Relaxed point defects in KCu2TaS4 (Ama2)

Each is one defect in a periodic cell, named by the atoms that it adds and removes. Nearby atoms may have rearranged, and its site needn't be the most stable one. Unless it was free, the lattice is the bulk crystal's, which may come from another functional.

P in place of one S atom (Cu16K8PS31Ta8, charge -1), loosely relaxed in r2SCAN:
64
Lattice="-7.4692 -9.2159 2.7524 7.4692 -9.2159 2.7524 0 9.2159 8.2573" pbc="T T T"
Cu -0.004 0.004 0.084
S -0.017 -1.948 1.329
Ta -5.599 -7.166 2.725
Ta 1.868 -7.169 2.743
Cu -1.873 -1.933 2.737
Cu -3.73 -9.217 2.836
Cu 0.004 -9.213 2.839
Cu 3.731 -9.215 2.838
S -3.715 -11.172 4.077
S -0.002 -11.164 4.082
S 3.74 -11.168 4.081
S -3.742 -7.259 4.061
S 0.009 -7.264 4.089
S 3.727 -7.268 4.09
S -1.872 -3.836 4.091
K 1.863 -3.201 4.12
S -1.871 -0.119 4.192
P 1.869 0.106 4.162
Cu -1.859 -11.149 5.488
Cu -5.597 -7.315 5.492
Cu 1.868 -7.279 5.492
Ta -1.867 -2.035 5.493
Ta 1.871 2.037 5.48
Cu -3.732 0.003 5.588
Cu 0.044 -0.007 5.552
Cu 3.695 -0.008 5.551
S 0.011 -16.468 6.812
S -1.85 -13.053 6.842
S 1.871 -5.377 6.84
S -5.59 -5.35 6.82
S 3.754 -1.95 6.836
S -3.727 -1.944 6.844
S -0.016 -1.947 6.837
K 1.867 -12.569 6.943
S -1.857 -9.337 6.945
S 1.869 -9.1 6.943
K -2.061 -5.952 6.884
K 5.79 -5.951 6.886
S -0.002 1.96 6.855
Ta -1.861 -11.253 8.244
Ta 1.869 -7.172 8.238
Cu -1.86 -1.936 8.241
Cu 5.601 -1.936 8.241
Cu 1.869 1.957 8.245
Cu 0.003 -9.214 8.343
S -0.004 -11.16 9.598
S -3.728 -7.266 9.613
S 0.014 -7.26 9.588
S 3.725 -7.263 9.588
S -1.853 -3.839 9.592
S 5.603 -3.839 9.595
K -5.608 -3.401 9.564
K 1.863 -3.282 9.584
K -1.817 3.277 9.573
S 1.87 3.853 9.616
S -1.862 -0.116 9.692
S 5.598 -0.116 9.693
S -5.602 0.113 9.694
S 1.868 0.127 9.694
Cu 1.871 -7.28 10.993
Ta -1.859 -2.041 10.991
Ta 5.599 -2.039 10.993
K -1.924 -5.942 12.324
S 1.878 -5.367 12.332

P in place of one S atom (Cu16K8PS31Ta8, charge +1), relaxed in r2SCAN:
64
Lattice="-7.4692 -9.2159 2.7524 7.4692 -9.2159 2.7524 0 9.2159 8.2573" pbc="T T T"
S -0.049 -1.838 1.325
Ta 1.872 -7.167 2.745
Cu -1.908 -1.863 2.729
Cu -3.707 -9.235 2.804
Cu -0.007 -9.203 2.85
Cu 3.718 -9.223 2.817
Cu 7.369 -9.109 2.827
Ta -5.584 -7.212 2.762
S -3.687 -7.271 4.048
S -3.703 -11.201 4.051
S 0.008 -11.16 4.071
S 3.723 -11.175 4.066
S 3.729 -7.295 4.093
S 0.014 -7.25 4.088
S -1.842 -3.777 4.069
K 1.771 -3.323 4.139
S -1.888 -0.049 4.207
S 1.866 0.176 4.18
P -7.409 -7.453 4.302
Cu -1.85 -11.2 5.465
Cu 1.866 -7.286 5.499
Cu -5.542 -7.186 5.507
Ta -1.858 -1.989 5.482
Ta 1.96 2.066 5.525
Cu 3.743 -0.078 5.588
Cu -3.743 0.047 5.636
Cu -0.006 0.093 5.577
S -1.772 -13.119 6.8
K -1.8 -5.908 6.825
S 1.809 -5.381 6.849
S 3.753 -2.063 6.787
S -3.707 -1.925 6.838
S 0.01 -1.878 6.813
S 0.054 2.061 6.802
K 1.895 -12.51 6.884
S -1.866 -9.393 6.937
K 5.372 -5.912 6.867
S -5.247 -5.366 6.884
S 1.864 -9.095 6.964
Ta -1.838 -11.332 8.21
Cu 5.61 -2.012 8.217
Cu -1.839 -1.93 8.219
Ta 1.819 -7.172 8.258
Cu 1.869 1.941 8.256
Cu -0.01 -9.249 8.356
S 0 -11.204 9.583
S -0.049 -7.299 9.59
S 3.664 -7.211 9.627
S 5.628 -3.866 9.612
S -1.796 -3.837 9.554
K -5.58 -3.271 9.611
K 1.775 -3.307 9.592
K -1.803 3.282 9.629
S 1.891 3.848 9.601
S -3.709 -7.388 9.658
S 5.574 -0.16 9.65
S -1.857 -0.118 9.681
S -5.626 0.108 9.692
S 1.85 0.128 9.695
Cu 1.773 -7.254 11.01
Ta -1.838 -2.053 10.97
Ta 5.576 -2.058 10.983
K -1.974 -5.883 12.282
S 1.686 -5.406 12.415

P in place of one S atom (Cu16K8PS31Ta8, charge +3), relaxed in r2SCAN:
64
Lattice="-7.4692 -9.2159 2.7524 7.4692 -9.2159 2.7524 0 9.2159 8.2573" pbc="T T T"
Cu -0.055 0.117 0.244
S -0.035 -1.84 1.487
Ta 1.868 -7.159 2.6
Cu 0.895 0.841 2.691
Cu -0.005 -9.159 2.776
Cu 3.684 -9.239 2.768
Cu -1.978 -1.906 2.774
Ta -5.647 -6.988 3.028
Cu -3.765 -9.205 3.1
S 3.721 -11.193 4.017
S 0.057 -11.115 4.015
S 3.68 -7.269 4.007
S 0.035 -7.185 3.993
S -2.002 -3.798 4.134
K 1.476 -3.631 4.081
S -1.959 -0.082 4.216
S -3.656 -11.179 4.257
S 1.881 -0.405 4.31
S -3.604 -7.244 4.353
Ta 2.052 1.751 5.102
Cu -1.696 -11.173 5.533
Cu 1.848 -7.212 5.465
Ta -1.979 -2 5.54
Cu -0.032 -0.014 5.532
P -5.165 -6.38 5.553
Cu 3.818 -0.253 5.646
Cu -3.773 0.094 5.69
S 0.198 2.138 6.353
K 1.897 -12.241 6.729
S -0.326 -16.384 6.792
S -1.501 -13.083 6.841
K -1.509 -5.811 6.944
K 5.19 -5.744 6.852
S 1.822 -5.329 6.881
S 3.939 -2.149 6.888
S -3.828 -1.875 6.886
S -0.135 -1.886 6.899
S -1.778 -9.387 7.01
S 1.86 -8.981 7.002
Cu 1.914 1.976 7.977
Ta -1.664 -11.331 8.276
Ta 1.861 -7.092 8.335
Cu -2.005 -1.85 8.302
Cu 5.788 -1.936 8.291
Cu 0.039 -9.152 8.465
S -3.698 -7.378 9.329
S 1.9 3.812 9.398
K -1.804 3.36 9.527
S -1.974 -3.762 9.614
K 1.778 -3.223 9.591
S 1.84 0.142 9.558
S 0.161 -11.127 9.657
S 0.038 -7.208 9.729
S 3.719 -7.17 9.687
S 5.862 -3.819 9.668
S 5.631 -0.12 9.726
K -5.595 -3.105 9.761
S -1.981 -0.033 9.805
S -5.559 0.312 9.965
Ta -1.876 -1.995 11.049
Ta 5.645 -2.026 11.035
Cu 1.894 -7.176 11.175
K -2.042 -5.775 12.317
S 1.865 -5.305 12.565

P in place of one S atom (Cu16K8PS31Ta8, charge +2, atomic moments summing to 0.8 μB), loosely relaxed in r2SCAN:
64
Lattice="-7.4692 -9.2159 2.7524 7.4692 -9.2159 2.7524 0 9.2159 8.2573" pbc="T T T"
Cu -0.042 0.087 0.215
S -0.042 -1.867 1.468
Ta 1.87 -7.156 2.599
Cu 0.918 0.898 2.691
Cu -0.004 -9.158 2.774
Cu 3.69 -9.234 2.761
Cu -1.979 -1.91 2.774
Cu -3.76 -9.195 3.126
Ta -5.649 -7.006 3.056
S 3.714 -11.186 4.022
S 0.056 -11.109 4.021
S 3.676 -7.262 4.004
S 0.031 -7.172 3.98
S -1.983 -3.791 4.15
K 1.494 -3.617 4.078
S -3.659 -11.198 4.249
S -1.959 -0.079 4.214
S -3.581 -7.215 4.329
S 1.878 -0.397 4.289
Ta 2.067 1.756 5.079
Cu -1.699 -11.182 5.532
Cu 1.842 -7.213 5.464
Ta -1.969 -1.988 5.548
Cu -0.032 0.004 5.528
P -5.111 -6.306 5.575
Cu 3.813 -0.254 5.641
Cu -3.78 0.09 5.679
S 0.212 2.158 6.336
S -0.348 -16.396 6.765
S -1.521 -13.09 6.846
K 1.895 -12.266 6.756
K 5.206 -5.784 6.833
K -1.547 -5.829 6.932
S 1.816 -5.333 6.889
S 3.922 -2.157 6.881
S -3.822 -1.876 6.89
S -0.13 -1.866 6.912
S -1.781 -9.396 7.006
S 1.851 -8.985 7
Cu 1.926 2.004 7.965
Ta -1.676 -11.336 8.28
Ta 1.851 -7.1 8.337
Cu 5.772 -1.955 8.286
Cu -2 -1.838 8.309
Cu 0.03 -9.159 8.462
S -3.683 -7.375 9.315
S 1.919 3.823 9.404
S -1.958 -3.766 9.619
K 1.777 -3.213 9.6
S 1.841 0.152 9.55
K -1.835 3.362 9.565
S 0.151 -11.135 9.658
S 0.031 -7.215 9.732
S 3.709 -7.178 9.69
S 5.828 -3.833 9.669
S 5.636 -0.127 9.711
K -5.598 -3.095 9.773
S -1.982 -0.034 9.81
S -5.556 0.297 9.975
Ta 5.633 -2.029 11.03
Ta -1.876 -1.996 11.052
Cu 1.891 -7.183 11.188
K -2.005 -5.81 12.335
S 1.852 -5.318 12.586
